Relaxed structures from a DFT study of one Pb atom on free-standing monolayer 1H-WS2 with two neighbouring empty S columns

They can include metastable forms and reference structures, such as a clean host or a free molecule. Learned potentials proposed many of the starting structures, and made any amorphous part.

A slab (PbS50W27), relaxed in r2SCAN+rVV10:
78
Lattice="14.2655 8.2362 0 -14.2655 8.2362 0 0 0 17" pbc="T T F"
S 2.148 1.254 6.527
S 0.74 4.016 6.487
S -5.54 4.11 6.485
S -2.338 4.051 6.482
S 3.927 4.072 6.476
S 7.128 4.12 6.465
S 2.374 6.841 6.468
S -10.467 6.902 6.516
S -7.186 6.867 6.484
S -3.972 6.851 6.472
S -0.796 6.855 6.468
S 5.561 6.867 6.47
S 8.789 6.89 6.471
S -8.79 9.598 6.485
S -5.568 9.607 6.468
S -2.371 9.621 6.458
S 0.803 9.617 6.462
S 3.964 9.63 6.474
S 7.177 9.622 6.479
S 10.466 9.62 6.484
S -3.937 12.371 6.455
S -0.731 12.432 6.452
S 2.311 12.444 6.479
S 5.514 12.377 6.491
S -2.192 15.169 6.468
W -2.164 2.273 8.041
W 3.882 2.256 8.048
W -7.148 5.036 8.042
W -3.949 5.017 8.037
W -0.788 5.018 8.043
W 2.354 5 8.033
W 5.535 5.025 8.025
W -5.57 7.774 8.031
W -2.382 7.784 8.025
W 0.792 7.778 8.023
W 3.963 7.782 8.026
W 7.172 7.782 8.027
W 10.423 7.786 8.026
W -7.162 10.523 8.027
W -3.961 10.536 8.017
W -0.776 10.548 8.014
W 5.558 10.532 8.037
W 8.785 10.517 8.035
W 2.362 10.556 8.03
W -5.524 13.28 8.016
W -2.333 13.299 8.008
W 0.759 13.43 8.027
W -0.551 15.833 8.02
W 0.578 2.245 8.073
W -12.112 7.708 8.088
W -8.789 7.783 8.051
W 3.898 13.305 8.052
S 2.229 1.309 9.634
S -5.539 4.107 9.593
S -2.337 4.065 9.603
S 0.757 4.072 9.612
S 3.94 4.099 9.588
S 7.137 4.126 9.578
S -10.435 6.885 9.621
S -7.169 6.869 9.599
S -3.968 6.861 9.589
S -0.796 6.873 9.591
S 2.374 6.851 9.584
S 5.562 6.865 9.579
S 8.787 6.878 9.574
S -8.766 9.616 9.593
S -5.559 9.617 9.58
S -2.37 9.63 9.577
S 0.792 9.618 9.58
S 3.957 9.623 9.587
S 7.175 9.61 9.588
S 10.472 9.608 9.576
S -3.935 12.372 9.574
S -0.747 12.418 9.574
S 2.299 12.428 9.598
S 5.52 12.366 9.597
S -2.21 15.115 9.59
Pb -0.545 0.934 10.548

A slab (PbS50W27), relaxed in r2SCAN+rVV10:
78
Lattice="14.2655 8.2362 0 -14.2655 8.2362 0 0 0 17" pbc="T T F"
S 2.162 1.252 6.527
S -2.331 4.035 6.478
S 0.746 3.976 6.517
S -5.533 4.142 6.462
S 3.92 4.08 6.486
S 7.134 4.132 6.466
S -0.787 6.842 6.492
S 2.357 6.834 6.484
S -10.415 6.887 6.488
S -7.152 6.891 6.468
S -3.942 6.872 6.474
S 5.538 6.866 6.468
S 8.747 6.897 6.455
S 12.043 7.009 6.469
S -8.774 9.62 6.476
S -5.536 9.638 6.47
S 0.792 9.638 6.485
S 3.95 9.626 6.472
S 7.149 9.627 6.458
S 10.403 9.642 6.452
S -2.342 9.659 6.479
S -3.902 12.421 6.471
S 2.342 12.441 6.482
S 5.541 12.374 6.468
S -0.699 12.508 6.484
W -2.253 2.198 8.027
W 3.897 2.253 8.049
W -3.941 5.023 8.03
W 5.534 5.028 8.027
W -7.132 5.052 8.023
W 8.741 5.068 8.016
W -8.756 7.794 8.033
W -5.543 7.796 8.026
W -2.364 7.802 8.037
W 0.79 7.782 8.043
W 3.95 7.781 8.031
W 7.146 7.793 8.017
W 10.353 7.821 8.008
W 13.439 8.097 8.019
W -7.144 10.536 8.026
W 5.553 10.537 8.025
W 8.749 10.546 8.014
W -3.937 10.575 8.027
W -0.762 10.604 8.035
W 2.372 10.563 8.037
W 3.954 13.299 8.043
W -2.309 13.388 8.025
W 0.889 13.48 8.04
W 0.622 2.148 8.089
W -0.792 4.978 8.052
W 2.348 4.988 8.052
W -12.03 7.633 8.074
S -2.351 4.032 9.598
S 0.747 4.012 9.622
S -5.538 4.132 9.58
S 3.947 4.092 9.593
S 7.144 4.136 9.578
S 2.367 6.848 9.6
S -10.358 6.874 9.612
S -7.143 6.886 9.584
S -3.951 6.87 9.587
S -0.794 6.853 9.597
S 5.551 6.869 9.58
S 8.749 6.897 9.574
S 11.988 7.02 9.589
S -12.015 9.53 9.634
S -8.743 9.618 9.588
S -5.537 9.639 9.579
S 0.789 9.641 9.593
S 3.96 9.625 9.589
S 7.157 9.624 9.577
S 10.383 9.635 9.574
S -2.353 9.664 9.588
S -3.913 12.425 9.573
S 2.354 12.434 9.603
S 5.556 12.366 9.591
S -0.706 12.519 9.576
Pb 0.537 15.549 10.548

A slab (PbS50W27), relaxed in r2SCAN+rVV10:
78
Lattice="14.2655 8.2362 0 -14.2655 8.2362 0 0 0 17" pbc="T T F"
S -3.948 6.843 5.85
S 12.088 6.99 5.816
S 10.439 9.603 5.85
S 0.756 3.95 5.896
S -2.324 3.989 5.868
S -5.528 4.107 5.853
S 3.94 4.066 5.854
S -0.79 6.83 5.852
S 2.374 6.829 5.879
S -10.425 6.876 5.858
S -7.158 6.863 5.85
S 5.558 6.864 5.863
S 8.781 6.884 5.856
S -12.065 9.475 5.858
S -8.763 9.597 5.853
S -5.54 9.616 5.851
S -2.35 9.64 5.851
S 0.795 9.625 5.86
S 3.958 9.619 5.867
S 7.17 9.611 5.86
S -7.12 12.358 5.854
S -3.903 12.403 5.854
S 5.536 12.359 5.856
S -0.712 12.489 5.855
S 2.309 12.453 5.871
W -2.203 2.129 7.416
W 0.648 2.068 7.44
W -7.131 5.03 7.41
W -3.935 4.994 7.41
W -0.793 4.974 7.412
W 2.371 4.961 7.413
W 5.544 5.015 7.411
W -12.069 7.667 7.421
W -8.767 7.775 7.409
W -5.548 7.772 7.405
W -2.369 7.782 7.407
W 0.773 7.771 7.414
W 3.976 7.778 7.429
W 7.173 7.779 7.417
W 10.409 7.798 7.412
W 13.51 7.872 7.413
W -10.372 10.466 7.413
W -7.145 10.518 7.406
W 5.561 10.528 7.419
W 8.779 10.517 7.413
W -3.94 10.553 7.405
W -0.766 10.584 7.411
W 2.362 10.559 7.42
W -5.51 13.287 7.408
W 3.933 13.295 7.415
W -2.297 13.361 7.41
W 0.793 13.515 7.415
S -2.331 3.996 8.958
S 0.744 3.97 8.967
S -5.528 4.11 8.968
S 3.956 4.06 8.964
S -3.952 6.847 8.963
S -0.803 6.835 8.966
S 2.357 6.836 8.969
S -10.414 6.875 8.97
S -7.154 6.867 8.964
S 5.573 6.855 8.974
S 8.786 6.879 8.967
S 12.087 6.986 9.006
S -12.047 9.467 8.992
S -8.755 9.596 8.964
S -5.54 9.615 8.958
S -2.356 9.64 8.962
S 0.786 9.63 8.971
S 3.961 9.633 8.979
S 7.176 9.613 8.973
S 10.439 9.602 8.976
S -7.115 12.353 8.962
S -3.904 12.399 8.96
S 5.541 12.366 8.972
S -0.716 12.488 8.968
S 2.308 12.458 8.962
Pb 1.604 5.331 11.184

A slab (PbS50W27), relaxed in r2SCAN+rVV10:
78
Lattice="14.2655 8.2362 0 -14.2655 8.2362 0 0 0 17" pbc="T T F"
S -2.165 15.157 6.435
S 3.991 4.146 6.506
S -5.53 4.166 6.522
S -2.324 4.189 6.502
S 7.204 4.163 6.483
S -3.95 6.907 6.51
S -0.746 6.863 6.532
S 5.617 6.913 6.497
S 8.844 6.931 6.484
S -8.709 9.621 6.506
S -5.501 9.636 6.488
S -2.311 9.621 6.495
S 0.857 9.593 6.522
S 4.007 9.617 6.517
S 7.203 9.666 6.5
S 10.481 9.685 6.509
S -3.863 12.388 6.472
S -0.672 12.381 6.476
S 2.397 12.397 6.52
S 5.533 12.406 6.543
S 0.877 0.582 6.56
S 0.776 3.945 6.6
S 2.409 6.803 6.553
S -7.193 6.914 6.551
S -10.493 6.955 6.579
W 5.621 5.084 8.049
W 7.23 7.828 8.045
W 10.48 7.833 8.029
W -7.076 10.558 8.042
W -3.897 10.557 8.042
W -5.447 13.318 8.025
W -2.247 13.299 8.03
W -0.465 15.693 8.028
W 4.136 2.409 8.117
W -2.237 2.471 8.096
W 2.431 4.955 8.121
W -7.13 5.066 8.088
W -3.955 5.095 8.083
W -0.767 5.056 8.12
W -5.54 7.824 8.069
W -2.345 7.805 8.077
W 0.832 7.773 8.093
W 4.015 7.782 8.077
W -8.8 7.854 8.11
W -0.726 10.534 8.065
W 2.424 10.527 8.086
W 5.59 10.546 8.079
W 8.799 10.564 8.065
W 0.838 13.299 8.081
W 3.932 13.317 8.119
W 0.205 2.243 8.179
W -12.176 7.478 8.182
S -5.526 4.148 9.635
S 7.232 4.176 9.595
S 2.423 6.84 9.643
S -7.156 6.914 9.628
S -3.957 6.92 9.641
S 5.649 6.907 9.614
S 8.857 6.919 9.575
S -2.331 9.646 9.624
S 0.84 9.61 9.641
S 4.016 9.611 9.644
S 7.216 9.639 9.622
S 10.468 9.646 9.615
S -5.491 9.663 9.61
S -3.867 12.401 9.585
S -0.71 12.392 9.641
S 5.558 12.378 9.648
S -2.195 15.141 9.597
S 0.77 4.004 9.717
S -2.361 4.186 9.693
S 4.072 4.21 9.678
S -10.425 6.922 9.737
S -0.763 6.899 9.662
S -8.622 9.664 9.672
S 2.372 12.378 9.669
S 0.526 0.425 9.821
Pb 2.806 1.684 10.565

A slab (PbS50W27), relaxed in r2SCAN+rVV10:
78
Lattice="14.2655 8.2362 0 -14.2655 8.2362 0 0 0 17" pbc="T T F"
S -13.674 8.484 6.825
S -2.334 4.021 6.913
S -5.505 4.14 6.935
S 3.969 4.315 6.933
S -7.025 6.845 6.926
S -3.828 6.806 6.926
S 2.393 6.95 6.921
S 8.692 6.864 6.943
S 11.872 6.927 6.894
S 5.562 7.104 6.858
S -8.426 9.504 6.907
S -5.249 9.507 6.857
S -2.231 9.609 6.934
S 10.298 9.613 6.903
S 0.837 9.657 6.936
S 3.978 9.722 6.925
S 7.145 9.707 6.929
S 2.422 12.427 6.894
S -0.72 12.473 6.938
S 5.552 12.454 6.941
S 0.829 3.881 6.975
S -0.713 6.784 6.957
S -10.472 7.044 6.994
S -7.217 12.296 7.011
S -3.917 12.384 6.957
Pb 2.892 1.775 8.5
W 0.207 2.013 8.5
W -2.441 2.237 8.5
W -0.76 4.892 8.5
W -3.892 4.999 8.5
W -7.077 5.058 8.5
W 2.338 5.15 8.5
W 5.519 5.437 8.5
W -12.431 7.297 8.5
W -8.606 7.726 8.5
W -5.379 7.726 8.5
W -2.271 7.75 8.5
W 0.836 7.817 8.5
W 10.27 7.809 8.5
W 3.981 7.912 8.5
W 7.139 7.887 8.5
W 13.159 8.099 8.5
W -6.711 10.294 8.5
W -3.802 10.512 8.5
W -0.71 10.585 8.5
W 2.408 10.588 8.5
W 5.557 10.622 8.5
W 8.73 10.566 8.5
W -9.029 11.187 8.499
W -5.552 13.264 8.5
W -2.329 13.35 8.5
W 0.945 13.291 8.5
W 3.942 13.365 8.5
S 0.829 3.88 10.025
S -0.713 6.785 10.043
S -10.472 7.045 10.005
S -7.217 12.295 9.988
S -3.917 12.384 10.043
S -2.334 4.021 10.087
S -5.505 4.14 10.066
S 3.969 4.315 10.067
S -7.026 6.845 10.074
S -3.828 6.806 10.075
S 2.393 6.95 10.079
S 8.692 6.864 10.057
S 11.872 6.927 10.106
S 5.562 7.104 10.142
S -8.426 9.505 10.093
S -5.249 9.507 10.143
S -2.231 9.609 10.067
S 10.297 9.613 10.098
S 0.837 9.657 10.065
S 3.978 9.722 10.075
S 7.145 9.707 10.071
S 2.422 12.427 10.106
S -0.72 12.474 10.063
S 5.552 12.454 10.059
S -13.674 8.484 10.175

A slab (PbS50W27), relaxed in r2SCAN+rVV10:
78
Lattice="14.2655 8.2362 0 -14.2655 8.2362 0 0 0 17" pbc="T T F"
Pb -0.776 5.01 5.961
S -2.394 3.947 7.835
S 0.815 3.919 7.829
S -5.558 4.116 7.843
S 3.956 4.078 7.838
S -7.169 6.876 7.848
S -3.97 6.868 7.829
S 2.38 6.855 7.824
S 12.082 7.011 7.84
S -12.025 9.447 7.815
S -8.758 9.604 7.848
S 10.379 9.564 7.828
S 7.145 4.124 7.855
S -10.415 6.872 7.853
S -0.791 6.904 7.857
S 5.557 6.867 7.851
S 8.756 6.87 7.854
S -5.545 9.634 7.856
S 3.951 9.642 7.853
S 7.154 9.614 7.853
S -2.362 9.666 7.857
S 0.795 9.656 7.857
S -3.903 12.419 7.87
S 5.53 12.367 7.853
S -0.717 12.507 7.874
S 2.308 12.472 7.875
W -2.265 2.046 9.387
W 0.678 2.001 9.375
W -0.785 4.944 9.367
W -7.142 5.041 9.407
W -3.956 5.02 9.383
W 2.368 5.001 9.377
W 5.537 5.022 9.403
W 8.741 5.052 9.419
W -12.061 7.655 9.405
W -8.771 7.785 9.409
W -5.558 7.783 9.401
W -2.397 7.793 9.399
W 0.817 7.785 9.398
W 3.956 7.786 9.399
W 7.155 7.782 9.411
W 10.361 7.78 9.419
W -10.373 10.477 9.392
W -7.153 10.526 9.409
W 5.553 10.535 9.412
W 8.759 10.523 9.403
W -3.946 10.565 9.416
W -0.771 10.59 9.418
W 2.361 10.574 9.415
W 3.94 13.301 9.418
W -2.303 13.376 9.43
W 0.803 13.522 9.426
W 13.434 7.983 9.457
S 0.755 3.942 10.879
S -2.332 3.979 10.892
S 3.923 4.079 10.944
S -0.789 6.811 10.917
S -5.528 4.122 10.953
S 7.13 4.122 10.968
S -3.956 6.846 10.958
S 2.368 6.828 10.956
S -10.419 6.884 10.972
S -7.16 6.878 10.966
S 5.543 6.864 10.961
S 8.748 6.876 10.98
S 12.051 7.006 11.039
S -12.05 9.474 10.969
S -8.772 9.611 10.959
S -5.548 9.621 10.963
S -2.36 9.637 10.968
S 0.794 9.628 10.966
S 3.951 9.627 10.967
S 7.161 9.618 10.966
S 10.403 9.592 10.98
S -3.912 12.408 10.975
S 5.54 12.367 10.975
S -0.716 12.494 10.98
S 2.312 12.464 10.965
